Relaxed structures from a DFT study of an adlayer of (CH3)3CN on W(110)

They can include metastable forms and reference structures, such as a clean host or a free molecule. Learned potentials proposed many of the starting structures, and made any amorphous part.

A slab (C16H36N4W64), relaxed in rev-vdW-DF2 with the first 32 atoms held:
120
Lattice="10.9878 0 0 -3.6626 10.3594 0 0 0 25" pbc="T T F"
W 0 0 6
W 2.747 0 6
W 5.494 0 6
W 8.241 0 6
W -0.916 2.59 6
W 1.831 2.59 6
W 4.578 2.59 6
W 7.325 2.59 6
W -1.831 5.18 6
W 0.916 5.18 6
W 3.663 5.18 6
W 6.41 5.18 6
W -2.747 7.769 6
W 0 7.769 6
W 2.747 7.769 6
W 5.494 7.769 6
W 0.916 1.295 8.243
W 3.663 1.295 8.243
W 6.41 1.295 8.243
W 9.156 1.295 8.243
W 0 3.885 8.243
W 2.747 3.885 8.243
W 5.494 3.885 8.243
W 8.241 3.885 8.243
W -0.916 6.475 8.243
W 1.831 6.475 8.243
W 4.578 6.475 8.243
W 7.325 6.475 8.243
W -1.831 9.064 8.243
W 0.916 9.064 8.243
W 3.663 9.064 8.243
W 6.41 9.064 8.243
W 4.578 2.59 10.438
W 2.747 7.769 10.438
W 0 0 10.509
W 2.74 0.001 10.498
W 5.494 0 10.503
W -0.916 2.59 10.451
W 1.827 2.591 10.508
W 7.329 2.588 10.508
W -1.831 5.18 10.509
W 0.909 5.181 10.498
W 3.663 5.18 10.503
W 6.416 5.178 10.498
W -2.747 7.769 10.452
W -0.004 7.771 10.508
W 5.498 7.768 10.508
W 4.585 10.358 10.497
W 0.892 1.342 12.69
W 3.665 1.334 12.707
W 6.33 1.323 12.65
W 9.186 1.31 12.701
W 5.491 3.845 12.707
W 8.264 3.838 12.69
W -0.03 3.869 12.701
W 2.826 3.856 12.65
W -0.94 6.521 12.689
W 1.833 6.513 12.707
W 4.498 6.503 12.651
W 7.355 6.49 12.702
W -1.861 9.05 12.702
W 0.995 9.036 12.651
W 3.66 9.025 12.707
W 6.433 9.018 12.69
N 2.36 0.296 13.971
N 6.795 4.884 13.971
N 0.528 5.476 13.97
N 4.965 10.064 13.97
H 6.718 1.072 15.176
H 2.436 4.11 15.179
H 4.885 6.258 15.167
H 0.607 9.283 15.169
H 9.148 1.912 15.449
C 2.503 0.15 15.461
H 4.597 0.642 15.536
H 0.006 3.269 15.45
H 4.557 4.539 15.533
C 6.651 5.031 15.461
C 0.663 5.328 15.46
H 2.755 5.83 15.547
H 7.326 7.085 15.453
H -1.834 8.455 15.454
H 2.736 9.711 15.544
C 4.828 10.212 15.46
H 10.454 0.756 15.721
H -1.3 4.425 15.717
H 8.618 5.918 15.745
H -3.127 9.622 15.742
C 7.048 0.203 15.783
C 2.106 4.978 15.785
C 5.208 5.387 15.775
C 0.283 10.153 15.777
H 1.196 1.841 15.885
H 2.929 2.231 15.868
H 6.224 2.95 15.867
H 7.958 3.34 15.888
H -0.653 7.015 15.868
H 1.079 7.408 15.877
H 4.411 8.132 15.877
H 6.144 8.525 15.872
C 9.406 0.969 15.955
C -0.253 4.212 15.954
C 7.569 6.141 15.964
C -2.079 9.399 15.963
C 2.19 1.471 16.159
C 6.963 3.709 16.16
C 0.337 6.647 16.156
C 5.152 8.893 16.157
H 6.923 0.47 16.846
H 2.228 4.711 16.848
H 5.079 5.656 16.837
H 0.411 9.884 16.839
H 9.304 1.11 17.044
H -0.154 4.072 17.043
H 7.454 6.285 17.051
H -1.966 9.256 17.051
H 2.228 1.342 17.253
H 6.922 3.839 17.254
H 0.359 6.516 17.251
H 5.127 9.025 17.252

A slab (C16H36N4W64), relaxed in rev-vdW-DF2 with the first 32 atoms held:
120
Lattice="10.9878 0 0 -3.6626 10.3594 0 0 0 25" pbc="T T F"
W 0 0 6
W 2.747 0 6
W 5.494 0 6
W 8.241 0 6
W -0.916 2.59 6
W 1.831 2.59 6
W 4.578 2.59 6
W 7.325 2.59 6
W -1.831 5.18 6
W 0.916 5.18 6
W 3.663 5.18 6
W 6.41 5.18 6
W -2.747 7.769 6
W 0 7.769 6
W 2.747 7.769 6
W 5.494 7.769 6
W 0.916 1.295 8.243
W 3.663 1.295 8.243
W 6.41 1.295 8.243
W 9.156 1.295 8.243
W 0 3.885 8.243
W 2.747 3.885 8.243
W 5.494 3.885 8.243
W 8.241 3.885 8.243
W -0.916 6.475 8.243
W 1.831 6.475 8.243
W 4.578 6.475 8.243
W 7.325 6.475 8.243
W -1.831 9.064 8.243
W 0.916 9.064 8.243
W 3.663 9.064 8.243
W 6.41 9.064 8.243
W 4.578 2.59 10.438
W 2.747 7.77 10.439
W 0 0 10.509
W 2.74 0.001 10.498
W 5.494 0 10.503
W -0.916 2.59 10.451
W 1.827 2.591 10.508
W 7.329 2.588 10.508
W -1.832 5.18 10.509
W 0.909 5.181 10.497
W 3.663 5.18 10.503
W 6.416 5.179 10.498
W -2.747 7.769 10.452
W -0.004 7.771 10.508
W 5.498 7.768 10.508
W 4.585 10.358 10.497
W 6.331 1.324 12.65
W 2.826 3.856 12.65
W 0.893 1.342 12.69
W 3.666 1.335 12.706
W 9.187 1.31 12.7
W 5.491 3.845 12.706
W 8.264 3.838 12.69
W -0.03 3.869 12.7
W -0.94 6.521 12.689
W 1.834 6.514 12.708
W 4.498 6.503 12.651
W 7.355 6.489 12.703
W -1.861 9.05 12.703
W 0.996 9.036 12.651
W 3.66 9.026 12.708
W 6.434 9.018 12.689
N 2.362 0.296 13.972
N 6.795 4.883 13.972
N 0.529 5.474 13.969
N 4.966 10.064 13.969
H 6.722 1.061 15.191
H 2.437 4.12 15.19
H 4.885 6.264 15.158
H 0.611 9.275 15.158
H 0.02 3.261 15.45
C 2.514 0.152 15.461
H 4.611 0.634 15.52
H 9.139 1.918 15.45
H 4.547 4.547 15.522
C 6.644 5.027 15.461
C 0.656 5.327 15.46
H 7.341 7.075 15.458
H -1.845 8.464 15.457
C 4.84 10.212 15.46
H 2.744 5.841 15.559
H 2.752 9.698 15.561
H 10.46 0.775 15.689
H -1.302 4.403 15.693
C 7.06 0.194 15.795
C 2.099 4.986 15.794
C 5.201 5.392 15.768
H 8.616 5.894 15.772
H 6.166 8.528 15.85
H -3.119 9.644 15.776
C 0.295 10.148 15.767
C 9.415 0.976 15.946
H 1.217 1.848 15.898
H 2.952 2.233 15.855
H 6.206 2.946 15.855
H 7.941 3.331 15.898
C -0.255 4.203 15.947
H -0.671 7.01 15.85
H 1.06 7.407 15.887
H 4.435 8.132 15.886
C 7.567 6.13 15.974
C -2.07 9.408 15.975
C 2.214 1.477 16.159
C 6.944 3.703 16.159
C 0.316 6.644 16.154
C 5.179 8.895 16.154
H 5.067 5.66 16.829
H 0.43 9.88 16.828
H 6.944 0.46 16.859
H 2.216 4.721 16.858
H 9.332 1.109 17.037
H -0.17 4.069 17.038
H 7.437 6.277 17.059
H -1.937 9.259 17.059
H 0.322 6.511 17.248
H 5.173 9.027 17.248
H 2.267 1.35 17.253
H 6.891 3.829 17.253

A slab (C16H36N4W64), relaxed in rev-vdW-DF2 with the first 32 atoms held:
120
Lattice="10.9878 0 0 -3.6626 10.3594 0 0 0 25" pbc="T T F"
W 0 0 6
W 2.747 0 6
W 5.494 0 6
W 8.241 0 6
W -0.916 2.59 6
W 1.831 2.59 6
W 4.578 2.59 6
W 7.325 2.59 6
W -1.831 5.18 6
W 0.916 5.18 6
W 3.663 5.18 6
W 6.41 5.18 6
W -2.747 7.769 6
W 0 7.769 6
W 2.747 7.769 6
W 5.494 7.769 6
W 0.916 1.295 8.243
W 3.663 1.295 8.243
W 6.41 1.295 8.243
W 9.156 1.295 8.243
W 0 3.885 8.243
W 2.747 3.885 8.243
W 5.494 3.885 8.243
W 8.241 3.885 8.243
W -0.916 6.475 8.243
W 1.831 6.475 8.243
W 4.578 6.475 8.243
W 7.325 6.475 8.243
W -1.831 9.064 8.243
W 0.916 9.064 8.243
W 3.663 9.064 8.243
W 6.41 9.064 8.243
W 4.578 2.59 10.438
W 2.747 7.769 10.439
W 0.001 -0.001 10.509
W 2.74 0.001 10.498
W 5.494 0 10.503
W -0.916 2.59 10.451
W 1.827 2.591 10.507
W 7.329 2.588 10.507
W -1.832 5.18 10.509
W 0.909 5.181 10.497
W 3.662 5.18 10.503
W 6.416 5.179 10.498
W -2.747 7.77 10.452
W -0.004 7.772 10.508
W 5.498 7.767 10.508
W 4.585 10.358 10.497
W 6.332 1.323 12.648
W 2.824 3.856 12.648
W 0.894 1.342 12.692
W 3.666 1.335 12.704
W 9.187 1.312 12.698
W 5.491 3.845 12.704
W 8.263 3.838 12.692
W -0.03 3.869 12.698
W -0.941 6.522 12.688
W 1.833 6.513 12.71
W 4.497 6.504 12.653
W 7.354 6.488 12.705
W 0.998 9.035 12.652
W 3.661 9.026 12.71
W 6.435 9.018 12.688
W -1.861 9.052 12.705
N 2.36 0.301 13.975
N 6.795 4.88 13.975
N 0.526 5.473 13.967
N 4.966 10.067 13.967
H 4.883 6.289 15.126
H 0.609 9.251 15.126
H 6.727 1.036 15.233
H 2.428 4.146 15.232
H 9.106 1.936 15.448
H 0.048 3.244 15.447
C 2.538 0.16 15.462
H 4.643 0.605 15.48
H 4.512 4.575 15.48
C 6.617 5.022 15.462
C 0.626 5.327 15.46
H 7.382 7.047 15.464
H -1.89 8.494 15.467
C 4.866 10.214 15.46
H 10.468 0.831 15.618
H -1.313 4.351 15.62
H 2.705 5.873 15.596
H 2.787 9.667 15.596
C 5.174 5.409 15.74
C 0.318 10.131 15.74
C 7.088 0.171 15.824
H 3.005 2.242 15.82
H 6.149 2.94 15.823
C 2.067 5.01 15.824
H -0.727 6.999 15.789
H 6.22 8.542 15.788
C 9.428 0.998 15.922
H 7.884 3.315 15.95
C -0.273 4.183 15.922
H 8.598 5.827 15.865
H 0.996 7.406 15.918
H 4.497 8.134 15.917
H -3.106 9.714 15.865
H 1.271 1.866 15.952
C 7.549 6.102 16.004
C -2.057 9.439 16.005
C 0.244 6.637 16.143
C 5.248 8.903 16.143
C 2.279 1.492 16.164
C 6.877 3.69 16.164
H 5.023 5.68 16.799
H 0.469 9.86 16.798
H 6.988 0.426 16.893
H 2.167 4.754 16.892
H 9.386 1.118 17.017
H -0.23 4.062 17.017
H 7.368 6.271 17.078
H -1.877 9.272 17.079
H 0.194 6.5 17.236
H 5.297 9.04 17.235
H 2.385 1.371 17.254
H 6.774 3.811 17.255

A slab (C16H36N4W64), relaxed in rev-vdW-DF2 with the first 32 atoms held:
120
Lattice="10.9878 0 0 -3.6626 10.3594 0 0 0 25" pbc="T T F"
W 0 0 6
W 2.747 0 6
W 5.494 0 6
W 8.241 0 6
W -0.916 2.59 6
W 1.831 2.59 6
W 4.578 2.59 6
W 7.325 2.59 6
W -1.831 5.18 6
W 0.916 5.18 6
W 3.663 5.18 6
W 6.41 5.18 6
W -2.747 7.769 6
W 0 7.769 6
W 2.747 7.769 6
W 5.494 7.769 6
W 0.916 1.295 8.243
W 3.663 1.295 8.243
W 6.41 1.295 8.243
W 9.156 1.295 8.243
W 0 3.885 8.243
W 2.747 3.885 8.243
W 5.494 3.885 8.243
W 8.241 3.885 8.243
W -0.916 6.475 8.243
W 1.831 6.475 8.243
W 4.578 6.475 8.243
W 7.325 6.475 8.243
W -1.831 9.064 8.243
W 0.916 9.064 8.243
W 3.663 9.064 8.243
W 6.41 9.064 8.243
W -0.901 2.582 10.447
W 4.593 2.582 10.447
W -2.732 7.761 10.447
W 2.762 7.761 10.447
W 0.005 0.003 10.504
W 2.745 0 10.499
W 5.499 0.003 10.504
W 8.239 0 10.499
W 1.831 2.584 10.507
W 7.325 2.584 10.507
W -1.826 5.183 10.504
W 0.913 5.18 10.499
W 3.668 5.183 10.504
W 6.408 5.18 10.499
W 0 7.763 10.507
W 5.494 7.763 10.507
W 2.822 3.83 12.628
W 8.315 3.83 12.628
W 0.99 9.01 12.628
W 6.484 9.009 12.628
W 0.882 1.311 12.705
W 3.681 1.309 12.707
W 6.376 1.31 12.706
W 9.174 1.309 12.706
W -0.006 3.853 12.712
W 5.489 3.853 12.712
W -0.949 6.49 12.706
W 1.849 6.489 12.706
W 4.544 6.491 12.705
W 7.343 6.489 12.707
W -1.837 9.032 12.712
W 3.657 9.033 12.712
N 2.34 0.292 13.98
N 7.833 0.292 13.981
N 0.507 5.472 13.981
N 6.001 5.472 13.98
H 2.474 4.182 15.183
H 7.98 4.215 15.205
H 0.654 9.393 15.204
H 6.138 9.362 15.183
H 0.056 3.243 15.403
H 5.596 3.23 15.397
H -1.731 8.41 15.399
H 3.72 8.423 15.405
C 2.494 0.146 15.47
C 7.999 0.146 15.47
H 10.088 0.739 15.474
H 4.574 0.774 15.493
C 0.672 5.325 15.47
C 6.155 5.326 15.47
H 2.761 5.919 15.474
H 8.235 5.956 15.494
H 2.641 2.274 15.846
H 8.174 2.276 15.824
C 2.137 5.062 15.768
C 7.622 5.089 15.785
H 0.848 7.456 15.825
H 6.3 7.454 15.847
C 5.801 10.241 15.768
C 0.298 10.267 15.784
H 4.279 4.308 15.885
H -1.219 4.356 15.925
H -3.045 9.49 15.887
H 2.445 9.536 15.925
H 0.986 1.625 15.958
H 6.517 1.639 15.991
C -0.151 4.149 15.995
C 5.35 4.131 15.981
H -0.809 6.819 15.991
H 4.645 6.803 15.959
C -1.975 9.311 15.982
C 3.512 9.329 15.995
C 2.039 1.417 16.177
C 7.576 1.427 16.18
C 0.249 6.606 16.18
C 5.699 6.596 16.178
H 2.293 4.842 16.838
H 5.956 10.021 16.837
H 7.769 4.875 16.856
H 0.445 10.053 16.856
H 0.1 3.945 17.049
H 5.582 3.937 17.041
H -1.743 9.118 17.042
H 3.763 9.126 17.049
H 2.152 1.305 17.268
H 7.72 1.322 17.268
H 0.392 6.5 17.268
H 5.811 6.483 17.269

A slab (C20H45N5W64), relaxed in rev-vdW-DF2 with the first 32 atoms held:
134
Lattice="10.9878 0 0 -3.6626 10.3594 0 0 0 25" pbc="T T F"
W 0 0 6
W 2.747 0 6
W 5.494 0 6
W 8.241 0 6
W -0.916 2.59 6
W 1.831 2.59 6
W 4.578 2.59 6
W 7.325 2.59 6
W -1.831 5.18 6
W 0.916 5.18 6
W 3.663 5.18 6
W 6.41 5.18 6
W -2.747 7.769 6
W 0 7.769 6
W 2.747 7.769 6
W 5.494 7.769 6
W 0.916 1.295 8.243
W 3.663 1.295 8.243
W 6.41 1.295 8.243
W 9.156 1.295 8.243
W 0 3.885 8.243
W 2.747 3.885 8.243
W 5.494 3.885 8.243
W 8.241 3.885 8.243
W -0.916 6.475 8.243
W 1.831 6.475 8.243
W 4.578 6.475 8.243
W 7.325 6.475 8.243
W -1.831 9.064 8.243
W 0.916 9.064 8.243
W 3.663 9.064 8.243
W 6.41 9.064 8.243
W 2.757 0.012 10.45
W 5.459 0.032 10.486
W 1.857 2.568 10.509
W 4.578 2.586 10.492
W 7.332 2.58 10.5
W 10.069 2.579 10.476
W -1.833 5.183 10.483
W 0.915 5.181 10.498
W 3.66 5.184 10.472
W 6.419 5.177 10.477
W 0.005 7.771 10.481
W 2.765 7.775 10.456
W 5.503 7.763 10.532
W 8.234 7.778 10.514
W -3.653 10.348 10.481
W 4.581 10.357 10.506
W 0.91 1.283 12.623
W 2.819 3.843 12.646
W 5.455 3.93 12.595
W -1.83 9.072 12.644
W 0.912 9.074 12.578
W 3.584 9.09 12.639
W 6.421 1.29 12.724
W 9.237 1.257 12.654
W 0.019 3.858 12.667
W 8.227 3.864 12.709
W -0.907 6.433 12.684
W 7.43 6.409 12.716
W 1.822 6.479 12.675
W 4.557 6.48 12.695
W 6.326 9.031 12.838
W 3.657 1.307 13.231
N 7.929 2.215 13.978
N 0.493 5.524 13.991
N 7.815 8.058 13.993
N 4.779 8.162 14.084
H 4.426 5.568 14.836
H 2.384 7.162 14.866
N 3.572 1.311 15.031
H 2.211 3.711 14.978
H -0.736 7.818 15.026
H -1.074 9.574 14.951
H -0.105 3.161 15.101
H 7.157 0.101 15.306
H 5.773 1.225 15.282
H 5.989 6.165 15.347
H 0.604 0.094 15.35
C 0.653 5.15 15.435
C -2.801 8.321 15.421
H 9.876 1.588 15.521
C 7.75 2.141 15.464
H 6.242 3.696 15.479
H 2.81 5.332 15.465
C 4.422 7.672 15.488
C -1.318 8.633 15.477
H 6.412 9.585 15.452
H 7.883 4.304 15.619
H -1.341 4.359 15.57
C 2.045 4.59 15.645
C 4.925 6.231 15.581
H 2.533 8.748 15.615
C 6.756 1.029 15.736
C -0.311 4.038 15.743
C 2.91 7.717 15.659
C 7.442 9.592 15.824
C 7.22 3.492 15.939
H 8.433 6.237 15.897
H 4.178 3.522 16.138
C 9.04 1.736 16.214
H 1.414 2.102 16.202
H 0.717 7.233 16.204
C 7.985 7.127 16.362
C 3.498 1.465 16.487
C 0.374 6.241 16.485
H -0.991 8.755 16.515
H 4.743 5.786 16.575
H 6.955 6.891 16.607
H 2.65 7.284 16.63
H 1.008 9.946 16.6
H 8.893 0.792 16.745
H 2.149 4.228 16.675
H -0.695 6.297 16.7
H 4.601 9.479 16.727
H 6.625 0.879 16.817
H -0.196 3.731 16.793
C 4.886 8.425 16.757
C 2.027 1.581 16.943
C 4.255 2.749 16.907
H 7.423 9.741 16.914
H 9.319 2.475 16.97
H 7.121 3.531 17.036
H 5.941 8.346 16.99
H 1.6 0.592 17.102
H 5.309 2.537 17.073
C 4.135 0.268 17.271
H -2.484 7.326 17.313
H 0.881 5.958 17.422
H 4.344 7.971 17.602
H -0.292 10.051 17.807
H 1.967 2.12 17.901
H 3.846 3.138 17.853
H 4.845 0.632 18.027

A slab (C20H45N5W64), relaxed in rev-vdW-DF2 with the first 32 atoms held:
134
Lattice="10.9878 0 0 -3.6626 10.3594 0 0 0 25" pbc="T T F"
W 0 0 6
W 2.747 0 6
W 5.494 0 6
W 8.241 0 6
W -0.916 2.59 6
W 1.831 2.59 6
W 4.578 2.59 6
W 7.325 2.59 6
W -1.831 5.18 6
W 0.916 5.18 6
W 3.663 5.18 6
W 6.41 5.18 6
W -2.747 7.769 6
W 0 7.769 6
W 2.747 7.769 6
W 5.494 7.769 6
W 0.916 1.295 8.243
W 3.663 1.295 8.243
W 6.41 1.295 8.243
W 9.156 1.295 8.243
W 0 3.885 8.243
W 2.747 3.885 8.243
W 5.494 3.885 8.243
W 8.241 3.885 8.243
W -0.916 6.475 8.243
W 1.831 6.475 8.243
W 4.578 6.475 8.243
W 7.325 6.475 8.243
W -1.831 9.064 8.243
W 0.916 9.064 8.243
W 3.663 9.064 8.243
W 6.41 9.064 8.243
W 8.232 0.033 10.437
W 0.001 0.012 10.474
W -0.91 2.6 10.491
W 1.834 2.585 10.512
W 4.576 2.591 10.496
W 7.32 2.589 10.479
W -1.835 5.21 10.482
W 0.9 5.201 10.515
W 3.659 5.192 10.485
W 6.413 5.18 10.485
W -2.733 7.756 10.519
W -0.018 7.754 10.526
W 2.743 7.761 10.495
W 5.482 7.77 10.49
W -0.913 10.348 10.48
W 1.821 10.329 10.456
W 3.711 1.219 12.647
W 6.394 1.255 12.639
W 9.188 1.327 12.643
W 5.458 3.946 12.636
W 3.65 9.057 12.639
W 6.358 9.147 12.59
W 0.914 1.327 12.701
W 2.761 3.825 12.741
W -0.053 3.942 12.651
W 8.27 3.945 12.673
W 1.79 6.41 12.733
W 4.571 6.426 12.692
W 7.313 6.485 12.705
W -1.844 9.014 12.721
W 0.799 9.039 12.676
W -0.871 6.336 13.519
N 7.677 2.321 13.898
N 2.455 2.181 14.014
N 3.306 7.565 13.991
N 7.632 8.211 13.95
H 1.747 9.325 14.699
H 5.58 3.265 15.096
H 1.745 5.67 15.062
H 5.268 9.03 15.088
H 5.849 6.649 15.178
H 0.614 7.982 15.213
H -0.51 10.236 15.223
H 6.501 10.288 15.196
H 0.649 0.834 15.321
N -0.829 6.184 15.328
H 6.074 0.736 15.353
C 7.5 2.357 15.379
C 2.777 7.574 15.412
C 7.268 8.271 15.4
C 1.551 8.502 15.435
C 2.47 1.941 15.502
H 6.874 4.429 15.461
H 3.475 5.581 15.488
H 7.524 6.161 15.535
H 7.752 0.25 15.597
H 0.419 2.542 15.641
H 9.274 3.553 15.62
C 6.191 9.322 15.607
H 4.41 1.045 15.671
C 6.486 3.439 15.713
C 2.537 6.11 15.702
C 3.369 0.757 15.841
H 9.521 1.804 15.822
C 6.745 6.893 15.775
C 7.008 1.006 15.86
C 1.034 1.681 15.902
H 3.989 3.432 15.918
C 8.836 2.633 16.029
H -1.684 8.01 16.005
H -2.227 9.686 15.993
H 0.543 4.312 16.063
H 2.334 3.969 16.209
C -2.52 8.668 16.234
C 3.007 3.126 16.284
H 1.431 9.035 16.389
H 4.599 7.456 16.643
C 3.671 8.024 16.582
H 3.877 9.091 16.596
H 2.269 5.932 16.745
H 5.978 9.45 16.68
H 6.187 3.418 16.774
C -0.711 5.915 16.793
H 6.495 6.809 16.843
H 3.257 0.49 16.906
H 6.841 1.001 16.95
H 0.922 1.459 16.977
C 0.121 4.632 17.015
H 8.291 4.967 17.001
H 8.721 2.722 17.121
H 3.099 2.857 17.349
H -2.76 8.634 17.309
H -0.485 3.813 17.409
H 1.025 7.157 17.397
C 8.932 5.68 17.522
H 3.096 7.806 17.497
H -0.518 8.017 17.52
C -0.034 7.042 17.624
H 0.938 4.798 17.73
H 8.381 6.607 17.689
H -1.817 5.259 18.511
H -0.108 6.743 18.681

A slab (C20H45N5W64), relaxed in rev-vdW-DF2 with the first 32 atoms held:
134
Lattice="10.9878 0 0 -3.6626 10.3594 0 0 0 25" pbc="T T F"
W 0 0 6
W 2.747 0 6
W 5.494 0 6
W 8.241 0 6
W -0.916 2.59 6
W 1.831 2.59 6
W 4.578 2.59 6
W 7.325 2.59 6
W -1.831 5.18 6
W 0.916 5.18 6
W 3.663 5.18 6
W 6.41 5.18 6
W -2.747 7.769 6
W 0 7.769 6
W 2.747 7.769 6
W 5.494 7.769 6
W 0.916 1.295 8.243
W 3.663 1.295 8.243
W 6.41 1.295 8.243
W 9.156 1.295 8.243
W 0 3.885 8.243
W 2.747 3.885 8.243
W 5.494 3.885 8.243
W 8.241 3.885 8.243
W -0.916 6.475 8.243
W 1.831 6.475 8.243
W 4.578 6.475 8.243
W 7.325 6.475 8.243
W -1.831 9.064 8.243
W 0.916 9.064 8.243
W 3.663 9.064 8.243
W 6.41 9.064 8.243
W -0.001 0.002 10.461
W 8.225 0.013 10.463
W -0.913 2.597 10.497
W 1.837 2.59 10.504
W 4.584 2.585 10.495
W 7.318 2.595 10.479
W -1.818 5.209 10.483
W 0.9 5.195 10.523
W 3.674 5.179 10.467
W 6.423 5.175 10.477
W -2.732 7.761 10.516
W -0.024 7.768 10.509
W 2.739 7.754 10.475
W 5.464 7.784 10.506
W 1.846 10.311 10.48
W -0.911 10.356 10.478
W 6.375 1.279 12.64
W 9.23 1.302 12.616
W 5.516 3.924 12.647
W 1.819 6.43 12.639
W 4.591 6.434 12.612
W 0.868 9.02 12.641
W 6.373 9.136 12.603
W 3.696 1.224 12.657
W 0.923 1.326 12.686
W -0.062 3.938 12.684
W 2.814 3.864 12.694
W 8.285 3.971 12.675
W 7.343 6.503 12.714
W -1.812 9.054 12.686
W 3.647 9.06 13
W -0.808 6.342 13.524
N 6.991 2.838 13.877
N 7.682 8.204 13.921
N 2.334 2.206 13.979
N 3.527 8.957 14.793
H 10.485 0.101 15.136
H 2.557 4.643 15.11
H -1.886 9.981 15.143
H 8.45 1.056 15.263
H 9.192 2.684 15.296
H 0.363 3.561 15.285
H 4.067 3.725 15.295
N -0.719 6.228 15.324
H 6.112 0.72 15.361
H 4.977 2.077 15.374
C 7.033 2.669 15.358
C 7.635 8.476 15.386
H 5.587 9.23 15.447
H 0.247 1.791 15.529
C 2.272 2.519 15.452
H 3.397 6.488 15.527
H 1.167 7.999 15.521
H 6.408 6.739 15.55
H -1.178 8.407 15.584
C 8.387 2.064 15.712
C 3.039 3.819 15.668
H 5.85 4.454 15.668
H 7.595 4.71 15.655
C 6.601 9.546 15.705
H 3.434 0.68 15.831
C 5.928 1.722 15.774
C 0.804 2.692 15.814
C -2.019 9.08 15.768
C 6.812 4.028 15.993
H 8.095 6.479 16.002
C 7.266 7.18 16.08
C 3.185 8.565 16.145
H 1.326 9.679 16.081
H 1.556 6.012 16.204
C 3.726 7.143 16.347
H 4.817 7.177 16.331
C 1.662 8.65 16.257
C 2.869 1.439 16.385
H -1.321 3.971 16.597
H 3.086 4.104 16.729
H 8.534 1.958 16.799
C -0.536 6.006 16.784
H -2.02 9.399 16.817
H 6.655 9.791 16.779
H 5.852 1.651 16.87
H 0.676 2.84 16.896
H 2.08 0.936 16.95
H 3.546 1.904 17.114
H 6.815 3.962 17.092
C 0.954 5.724 17.061
H 6.992 7.327 17.137
H 7.274 0.132 17.153
H 1.123 4.666 17.262
C -1.349 4.803 17.297
H 3.411 6.723 17.313
H 1.36 8.364 17.269
C 3.765 9.421 17.301
H 8.597 5.075 17.487
H 4.83 9.235 17.462
H -0.417 8.088 17.586
C -0.952 7.152 17.749
H -2.024 7.352 17.734
H 1.306 6.281 17.939
H 3.237 9.13 18.222
H -0.916 4.473 18.255
H -0.702 6.795 18.76

A slab (C20H45N5W64), relaxed in rev-vdW-DF2 with the first 32 atoms held:
134
Lattice="10.9878 0 0 -3.6626 10.3594 0 0 0 25" pbc="T T F"
W 0 0 6
W 2.747 0 6
W 5.494 0 6
W 8.241 0 6
W -0.916 2.59 6
W 1.831 2.59 6
W 4.578 2.59 6
W 7.325 2.59 6
W -1.831 5.18 6
W 0.916 5.18 6
W 3.663 5.18 6
W 6.41 5.18 6
W -2.747 7.769 6
W 0 7.769 6
W 2.747 7.769 6
W 5.494 7.769 6
W 0.916 1.295 8.243
W 3.663 1.295 8.243
W 6.41 1.295 8.243
W 9.156 1.295 8.243
W 0 3.885 8.243
W 2.747 3.885 8.243
W 5.494 3.885 8.243
W 8.241 3.885 8.243
W -0.916 6.475 8.243
W 1.831 6.475 8.243
W 4.578 6.475 8.243
W 7.325 6.475 8.243
W -1.831 9.064 8.243
W 0.916 9.064 8.243
W 3.663 9.064 8.243
W 6.41 9.064 8.243
W 5.495 0 10.478
W 8.21 0.009 10.458
W 10.974 0.017 10.463
W -0.909 2.595 10.498
W 1.823 2.596 10.477
W 4.582 2.587 10.497
W 7.344 2.606 10.457
W -1.814 5.193 10.513
W 0.888 5.19 10.514
W 3.657 5.183 10.506
W 6.4 5.196 10.506
W -0.033 7.745 10.458
W -2.727 7.752 10.509
W 2.744 7.761 10.51
W 5.477 7.773 10.494
W -0.913 10.352 10.475
W 0.989 1.292 12.623
W 3.618 1.301 12.641
W 8.23 3.959 12.639
W 1.769 6.514 12.642
W 0.849 9.006 12.637
W 6.307 9.047 12.574
W 6.427 1.342 12.677
W 9.149 1.303 12.655
W 0.023 3.939 12.742
W 2.807 3.933 12.692
W 5.569 3.86 12.665
W 7.379 6.445 12.705
W -1.815 9.034 12.658
W 3.571 9.092 12.695
W 4.561 6.529 12.806
W -0.898 6.505 13.461
N -0.404 2.08 13.941
N 1.976 10.214 13.939
N 4.252 4.721 14.014
N 6.186 7.483 14.059
H -3.108 9.623 14.463
H 5.524 10.19 14.944
H 3.651 1.245 14.967
H 1.313 3.557 15.122
H -2.44 8.025 15.075
H -0.19 4.534 15.172
H 4.373 8.87 15.174
H -0.475 9.894 15.217
H 8.64 3.463 15.334
N -0.797 6.591 15.264
C 7.828 8.83 15.267
H 8.497 1.703 15.431
C -0.456 2.39 15.402
H 2.969 2.996 15.443
H 6.372 5.427 15.423
C 6.421 8.225 15.367
C 1.657 10.272 15.412
C 4.31 4.722 15.509
H 2.567 5.964 15.535
H 4.07 6.875 15.505
C 5.329 9.286 15.537
C 3.859 0.33 15.565
H 6.263 1.855 15.572
C 0.329 3.657 15.596
H 6.185 3.686 15.575
H 1.147 8.173 15.58
C 9.071 2.558 15.798
H 1.205 1.086 15.913
C 5.782 4.65 15.913
C 3.589 5.992 15.941
H 2.83 8.533 16.021
C 6.222 0.909 16.128
C 1.805 8.909 16.064
H 7.235 0.511 16.215
C 3.615 3.512 16.162
H -2.862 9.342 16.18
C 0.209 1.347 16.299
H 10.593 0.448 16.411
H 4.349 2.786 16.524
H 8.408 5.289 16.514
H 3.619 0.587 16.61
H 5.196 9.572 16.592
H 0.495 3.846 16.659
H 1.183 5.533 16.743
C -0.787 6.538 16.744
H 7.185 6.674 16.727
C 6.421 7.445 16.695
H 8.938 2.626 16.889
H 5.452 7.007 16.938
H 2.999 3.821 17.02
H 5.9 4.711 17.007
H 3.533 6.095 17.037
H -0.722 8.732 16.957
H 5.851 1.107 17.147
H 1.53 9.005 17.126
C -1.773 5.449 17.237
H 0.335 1.784 17.303
H -1.268 4.492 17.388
C 0.603 6.218 17.352
C -1.19 7.867 17.433
H 1.202 7.117 17.503
H -2.268 8.012 17.464
H 6.647 8.176 17.488
H 8.779 5.745 18.204
H 0.449 5.759 18.343
H -0.841 7.819 18.477
